Relaxed crystal structures

VO (Pmmn), relaxed in r2SCANh:
{"group": "Pmmn", "origin": 2, "cell": {"a": 3.138, "b": 4.269, "c": 2.932}, "sites": [["V", "2a", 0.25, 0.25, 0.2115], ["O", "2b", 0.25, 0.75, 0.2843]]}
